Relaxed structures: Pm-3m Ti3AlC(110) on F-43m BAs(110)

2 cells of Ti3AlC(110) on 3 of BAs(110), with [1-10] along [1-1-2]; the film is strained by −0.5% and −0.5% in the plane and +0.6% along its normal. The learned potential PET-MAD placed the film on the substrate, for up to three pairs of terminations. DFT then relaxed up to 6 Å on each side of the interface, with the rest of the substrate held and the rest of the film rigid, and the same atoms of each slab alone.

The interface (8 Al, 42 As, 42 B, 8 C and 24 Ti atoms), relaxed in r2SCAN+rVV10:
124
Lattice="3.3803 4.7805 0 -6.7606 4.7805 0 0 0 48" pbc="T T F"
As -0.003 1.116 6.895
As -3.384 5.897 6.895
As -0.003 5.897 6.895
B -1.693 2.119 7.422
B -5.073 6.899 7.422
B -1.693 6.899 7.422
As -5.071 3.611 8.736
As -1.69 3.611 8.736
As 1.69 3.611 8.736
B -3.381 4.776 8.721
B -0.001 4.776 8.721
B -3.381 9.556 8.721
As 0.003 1.188 10.422
B -1.688 2.383 10.439
As -3.378 5.969 10.422
As 0.003 5.969 10.422
B -5.068 7.164 10.439
B -1.688 7.164 10.439
B 0 0 12.114
As -5.07 3.585 12.114
As -1.69 3.585 12.114
As 1.69 3.585 12.114
B -3.38 4.78 12.114
B 0 4.78 12.114
As 0 1.195 13.805
B -1.69 2.39 13.805
B 1.69 2.39 13.805
As -3.38 5.976 13.805
As 0 5.976 13.805
B -1.69 7.171 13.805
B 0 0 15.495
As -5.07 3.585 15.495
As -1.69 3.585 15.495
As 1.69 3.585 15.495
B -3.38 4.78 15.495
B 0 4.78 15.495
As 0 1.195 17.185
B -1.69 2.39 17.185
B 1.69 2.39 17.185
As -3.38 5.976 17.185
As 0 5.976 17.185
B -1.69 7.171 17.185
B 0 0 18.875
As -5.07 3.585 18.875
As -1.69 3.585 18.875
As 1.69 3.585 18.875
B -3.38 4.78 18.875
B 0 4.78 18.875
As 0 1.195 20.565
B -1.69 2.39 20.565
B 1.69 2.39 20.565
As -3.38 5.976 20.565
As 0 5.976 20.565
B -1.69 7.171 20.565
B 0 0 22.255
As -5.07 3.585 22.255
As -1.69 3.585 22.255
As 1.69 3.585 22.255
B -3.38 4.78 22.255
B 0 4.78 22.255
As 0 1.195 23.945
B -1.69 2.39 23.945
B 1.69 2.39 23.945
As -3.38 5.976 23.945
As 0 5.976 23.945
B -1.69 7.171 23.945
As -5.071 3.59 25.621
As -1.689 3.584 25.633
As 1.69 3.586 25.626
B -3.38 4.781 25.636
B 0 4.779 25.648
B -3.38 9.555 25.63
As 0.007 1.181 27.336
B -1.685 2.365 27.295
B 1.677 2.394 27.306
As -3.387 5.98 27.343
B -1.685 7.172 27.285
As -0.002 5.98 27.36
As -1.633 3.516 29
As 1.62 3.621 28.985
B -3.356 4.812 29.033
B -0.011 0.087 29.064
B -0.043 4.852 29.101
As -1.686 8.276 29.053
Ti -1.763 5.974 30.373
Ti -5.104 5.869 30.559
Ti -3.602 8.412 30.944
Ti -3.152 3.545 30.977
Ti 0.03 3.797 31.369
C -1.75 4.814 32.032
Al -1.658 1.288 32.139
C 1.686 2.538 32.1
Ti -3.377 6.065 32.56
Al -5.07 3.763 32.658
Ti -0.669 6.008 33.482
Ti 0.689 1.412 33.589
Ti -2.341 3.601 33.669
Ti 2.348 3.805 33.652
C 0.003 0.119 35.121
C -3.404 2.47 35.105
Ti -1.696 1.307 35.243
Al -0.008 3.705 35.196
Al -3.383 6.076 35.222
Ti -5.074 3.697 35.257
Ti 0.83 1.295 36.637
Ti -2.551 3.685 36.637
Ti 2.521 3.687 36.634
Ti -0.859 6.077 36.634
Ti -0.015 3.687 38.03
Ti -3.396 6.077 38.03
Al -1.706 1.3 38.129
C 1.675 2.493 38.108
Al -5.086 3.69 38.129
C -1.705 4.883 38.108
Ti 0.847 1.323 39.643
Ti -2.534 3.714 39.643
Ti 2.504 3.662 39.641
Ti -0.876 6.053 39.641
Al -0.014 3.692 40.824
Al -3.394 6.082 40.824
C -0.014 0.1 40.998
C -3.394 2.49 40.998
Ti -1.704 1.298 41.171
Ti -5.084 3.688 41.171

The strained slab of Pm-3m Ti3AlC(110) alone (8 Al, 8 C and 24 Ti atoms), relaxed in r2SCAN+rVV10:
40
Lattice="3.3803 4.7805 0 -6.7606 4.7805 0 0 0 24" pbc="T T F"
Ti -2.862 3.826 6.848
Ti -5.647 5.801 6.846
Ti -1.135 6.301 6.836
Ti -3.896 8.259 6.839
Al -1.691 1.272 7.943
C 1.683 2.471 8.143
Ti -0.003 3.659 8.117
C -1.685 4.853 8.143
Al -5.071 3.662 8.431
Ti -3.383 6.05 8.449
Ti 0.787 1.328 9.682
Ti -2.462 3.627 9.683
Ti 2.465 3.705 9.674
Ti -0.781 6.003 9.672
Al 0.001 3.663 11.144
C 0.003 0.074 11.156
Ti -1.69 1.273 11.226
C -3.385 2.47 11.156
Ti -5.071 3.663 11.216
Al -3.381 6.053 11.184
Ti 0.843 1.269 12.645
Ti -2.537 3.659 12.645
Ti 2.534 3.661 12.643
Ti -0.846 6.051 12.643
Ti -0.002 3.661 14.038
Ti -3.382 6.051 14.038
Al -1.692 1.274 14.138
C 1.688 2.467 14.116
Al -5.072 3.664 14.138
C -1.692 4.857 14.116
Ti 2.517 3.636 15.65
Ti -0.863 6.026 15.65
Ti 0.86 1.297 15.651
Ti -2.52 3.688 15.651
Al -0.001 3.666 16.833
Al -3.381 6.056 16.833
C 0 0.073 17.006
C -3.381 2.464 17.006
Ti -1.691 1.271 17.179
Ti -5.071 3.662 17.179

The interface (8 Al, 42 As, 42 B, 8 C and 24 Ti atoms), relaxed in r2SCAN+rVV10:
124
Lattice="3.3803 4.7805 0 -6.7606 4.7805 0 0 0 48" pbc="T T F"
As -0.003 1.116 6.704
As -3.384 5.897 6.704
As -0.003 5.897 6.704
B -1.693 2.119 7.231
B -5.073 6.899 7.231
B -1.693 6.899 7.231
As -5.071 3.611 8.546
As -1.69 3.611 8.546
As 1.69 3.611 8.546
B -3.381 4.776 8.53
B -0.001 4.776 8.53
B -3.381 9.556 8.53
As 0.003 1.188 10.232
B -1.688 2.383 10.248
As -3.378 5.969 10.232
As 0.003 5.969 10.232
B -5.068 7.164 10.248
B -1.688 7.164 10.248
B 0 0 11.924
As -5.07 3.585 11.924
As -1.69 3.585 11.924
As 1.69 3.585 11.924
B -3.38 4.78 11.924
B 0 4.78 11.924
As 0 1.195 13.614
B -1.69 2.39 13.614
B 1.69 2.39 13.614
As -3.38 5.976 13.614
As 0 5.976 13.614
B -1.69 7.171 13.614
B 0 0 15.304
As -5.07 3.585 15.304
As -1.69 3.585 15.304
As 1.69 3.585 15.304
B -3.38 4.78 15.304
B 0 4.78 15.304
As 0 1.195 16.994
B -1.69 2.39 16.994
B 1.69 2.39 16.994
As -3.38 5.976 16.994
As 0 5.976 16.994
B -1.69 7.171 16.994
B 0 0 18.684
As -5.07 3.585 18.684
As -1.69 3.585 18.684
As 1.69 3.585 18.684
B -3.38 4.78 18.684
B 0 4.78 18.684
As 0 1.195 20.374
B -1.69 2.39 20.374
B 1.69 2.39 20.374
As -3.38 5.976 20.374
As 0 5.976 20.374
B -1.69 7.171 20.374
B 0 0 22.065
As -5.07 3.585 22.065
As -1.69 3.585 22.065
As 1.69 3.585 22.065
B -3.38 4.78 22.065
B 0 4.78 22.065
As 0 1.195 23.755
B -1.69 2.39 23.755
B 1.69 2.39 23.755
As -3.38 5.976 23.755
As 0 5.976 23.755
B -1.69 7.171 23.755
As -1.71 3.573 25.449
As 1.673 3.583 25.423
B -3.395 4.764 25.443
B -0.025 4.767 25.442
B 3.359 4.777 25.443
As -1.715 8.365 25.446
As -0.039 5.983 27.141
B -5.086 7.129 27.064
B -1.742 7.17 27.126
As -0.039 1.194 27.15
B -1.732 2.41 27.16
As -3.409 5.933 27.155
As 1.668 3.609 28.682
B -0.009 4.712 28.784
As -1.738 3.574 28.908
B 3.281 4.814 28.912
As -1.811 8.24 28.944
B -3.414 4.867 29.008
Ti -5.236 6.041 29.843
Ti -0.071 6.589 30.08
Ti 0.515 3.907 30.997
Ti -2.779 6.297 31.123
C -1.064 5.232 31.315
C -4.461 7.461 31.345
Al -0.993 1.408 31.366
Al -4.436 3.96 31.673
Ti -1.873 3.88 32.707
Ti -5.37 6.293 32.781
Ti -0.146 6.296 32.834
Ti -3.657 8.676 32.768
Al -2.754 6.303 34.242
C -2.73 2.748 34.282
Al 0.622 3.921 34.266
C -6.137 5.103 34.279
Ti -1.055 1.527 34.373
Ti -4.444 3.917 34.409
Ti -1.895 3.935 35.771
Ti -5.275 6.325 35.771
Ti -0.205 6.325 35.771
Ti -3.586 8.716 35.771
Ti 0.618 3.906 37.187
C -1.054 5.127 37.245
Ti -2.763 6.297 37.187
C -4.435 7.517 37.245
Al -1.084 1.499 37.254
Al -4.465 3.889 37.254
Ti -1.953 3.853 38.611
Ti -5.333 6.243 38.611
Ti -0.279 6.217 38.861
Ti -3.659 8.607 38.861
Al 0.561 3.822 40
Al -2.819 6.212 40
Ti -1.089 1.488 40.166
Ti -4.469 3.878 40.166
C -2.755 2.719 40.313
C -6.135 5.109 40.313
Ti -1.789 4.08 41.314
Ti -5.169 6.47 41.314

The strained slab of Pm-3m Ti3AlC(110) alone (8 Al, 8 C and 24 Ti atoms), relaxed in r2SCAN+rVV10:
40
Lattice="3.3803 4.7805 0 -6.7606 4.7805 0 0 0 25.6" pbc="T T F"
Ti -0.535 6.146 7.227
Ti -3.915 8.536 7.227
C -1.509 4.768 8.197
C -4.89 7.158 8.197
Ti 0.197 3.595 8.385
Ti -3.183 5.986 8.386
Al -1.563 1.107 8.567
Al -4.943 3.498 8.568
Ti -2.386 3.528 9.691
Ti -5.766 5.918 9.691
Ti -0.7 5.913 9.929
Ti -4.08 8.303 9.929
C -3.168 2.422 11.309
Al 0.181 3.573 11.294
C -6.549 4.812 11.309
Al -3.199 5.963 11.294
Ti -1.492 1.208 11.403
Ti -4.872 3.598 11.403
Ti -2.317 3.625 12.8
Ti -5.697 6.015 12.8
Ti -0.627 6.016 12.8
Ti -4.008 8.406 12.8
Ti 0.196 3.597 14.216
Ti -3.184 5.987 14.216
Al -1.506 1.189 14.283
Al -4.887 3.579 14.283
C -1.476 4.817 14.273
C -4.857 7.207 14.273
Ti -2.375 3.543 15.639
Ti -5.755 5.933 15.639
Ti -0.701 5.907 15.89
Ti -4.082 8.297 15.89
Al 0.139 3.512 17.028
Al -3.241 5.902 17.028
Ti -1.511 1.178 17.195
Ti -4.891 3.568 17.195
C -3.177 2.409 17.342
C -6.557 4.799 17.342
Ti -2.211 3.77 18.343
Ti -5.591 6.16 18.343

The interface (8 Al, 42 As, 42 B, 8 C and 24 Ti atoms), relaxed in r2SCAN+rVV10:
124
Lattice="3.3803 4.7805 0 -6.7606 4.7805 0 0 0 48" pbc="T T F"
As -0.003 1.116 6.909
As -3.384 5.897 6.909
As -0.003 5.897 6.909
B -1.693 2.119 7.436
B -5.073 6.899 7.436
B -1.693 6.899 7.436
B -3.381 4.776 8.735
B -0.001 4.776 8.735
B -3.381 9.556 8.735
As -5.071 3.611 8.75
As -1.69 3.611 8.75
As 1.69 3.611 8.75
As 0.003 1.188 10.436
As -3.378 5.969 10.436
As 0.003 5.969 10.436
B -1.688 2.383 10.453
B -5.068 7.164 10.453
B -1.688 7.164 10.453
B 0 0 12.129
As -5.07 3.585 12.129
As -1.69 3.585 12.129
As 1.69 3.585 12.129
B -3.38 4.78 12.129
B 0 4.78 12.129
As 0 1.195 13.819
B -1.69 2.39 13.819
B 1.69 2.39 13.819
As -3.38 5.976 13.819
As 0 5.976 13.819
B -1.69 7.171 13.819
B 0 0 15.509
As -5.07 3.585 15.509
As -1.69 3.585 15.509
As 1.69 3.585 15.509
B -3.38 4.78 15.509
B 0 4.78 15.509
As 0 1.195 17.199
B -1.69 2.39 17.199
B 1.69 2.39 17.199
As -3.38 5.976 17.199
As 0 5.976 17.199
B -1.69 7.171 17.199
B 0 0 18.889
As -5.07 3.585 18.889
As -1.69 3.585 18.889
As 1.69 3.585 18.889
B -3.38 4.78 18.889
B 0 4.78 18.889
As 0 1.195 20.579
B -1.69 2.39 20.579
B 1.69 2.39 20.579
As -3.38 5.976 20.579
As 0 5.976 20.579
B -1.69 7.171 20.579
B 0 0 22.27
As -5.07 3.585 22.27
As -1.69 3.585 22.27
As 1.69 3.585 22.27
B -3.38 4.78 22.27
B 0 4.78 22.27
As 0 1.195 23.96
B -1.69 2.39 23.96
B 1.69 2.39 23.96
As -3.38 5.976 23.96
As 0 5.976 23.96
B -1.69 7.171 23.96
As -5.073 3.59 25.605
As -1.682 3.596 25.632
B -3.381 4.771 25.638
B 0.011 4.782 25.65
As 1.688 3.58 25.667
B 3.372 4.782 25.682
B -1.701 7.124 27.226
B -1.668 2.423 27.312
As -3.402 5.966 27.324
As 0.028 5.993 27.347
B -5.074 7.138 27.342
As -0.003 1.194 27.409
As -1.693 8.352 28.79
As -1.697 3.68 28.982
B 0.09 4.789 29.026
As 1.702 3.474 29.093
B -3.426 4.862 29.062
B 3.311 4.769 29.22
Ti -2.074 1.536 30.457
C -0.098 0.519 30.722
Al -3.349 6.205 30.887
Ti -5.135 4.016 31.067
Al -0.253 4.048 31.102
C -3.511 2.652 31.22
Ti 2.32 3.872 32.183
Ti 0.546 1.564 32.326
Ti -2.588 3.875 32.469
Ti -0.991 6.24 32.487
Ti -3.569 6.268 33.743
C 1.557 2.736 33.816
Al -1.835 1.504 33.938
Al -5.254 3.921 33.934
Ti -0.151 3.895 33.931
C -1.861 5.097 33.965
Ti 0.726 1.534 35.367
Ti -2.724 3.936 35.405
Ti 2.393 3.909 35.35
Ti -1.025 6.318 35.402
C -0.155 0.333 36.855
Ti -1.845 1.529 36.856
C -3.535 2.723 36.855
Ti -5.225 3.919 36.856
Al -0.154 3.921 36.863
Al -3.534 6.311 36.863
Ti 0.687 1.519 38.327
Ti -2.693 3.91 38.327
Ti 2.389 3.927 38.327
Ti -0.991 6.317 38.327
C 1.537 2.725 39.783
Ti -0.153 3.921 39.777
C -1.844 5.116 39.783
Ti -3.533 6.311 39.777
Al -1.842 1.53 39.888
Al -5.223 3.92 39.888
Ti 0.713 1.56 41.209
Ti 2.362 3.885 41.214
Ti -2.667 3.95 41.209
Ti -1.018 6.275 41.214

The strained slab of Pm-3m Ti3AlC(110) alone (8 Al, 8 C and 24 Ti atoms), relaxed in r2SCAN+rVV10:
40
Lattice="3.3803 4.7805 0 -6.7606 4.7805 0 0 0 24" pbc="T T F"
Ti -1.837 1.524 6.732
Ti -5.217 3.914 6.732
C -0.147 0.328 6.925
C -3.527 2.719 6.925
Al -0.147 3.914 7.137
Al -3.527 6.304 7.137
Ti 0.718 1.552 8.303
Ti -2.663 3.942 8.303
Ti 2.369 3.886 8.303
Ti -1.012 6.277 8.303
Al -1.837 1.524 9.839
Al -5.217 3.914 9.84
C 1.543 2.719 9.855
C -1.837 5.109 9.855
Ti -0.147 3.914 9.955
Ti -3.527 6.304 9.955
Ti 0.703 1.531 11.354
Ti -2.677 3.921 11.354
Ti 2.383 3.907 11.354
Ti -0.997 6.297 11.354
C -0.148 0.328 12.82
Ti -1.837 1.524 12.821
C -3.528 2.719 12.82
Ti -5.218 3.914 12.821
Al -0.146 3.916 12.827
Al -3.527 6.307 12.827
Ti 0.695 1.515 14.292
Ti -2.686 3.905 14.292
Ti 2.397 3.922 14.292
Ti -0.984 6.312 14.292
C 1.544 2.721 15.748
Ti -0.145 3.917 15.742
C -1.836 5.111 15.748
Ti -3.526 6.307 15.742
Al -1.835 1.526 15.852
Al -5.215 3.916 15.852
Ti 0.721 1.556 17.174
Ti -2.659 3.946 17.174
Ti 2.37 3.881 17.179
Ti -1.011 6.271 17.179
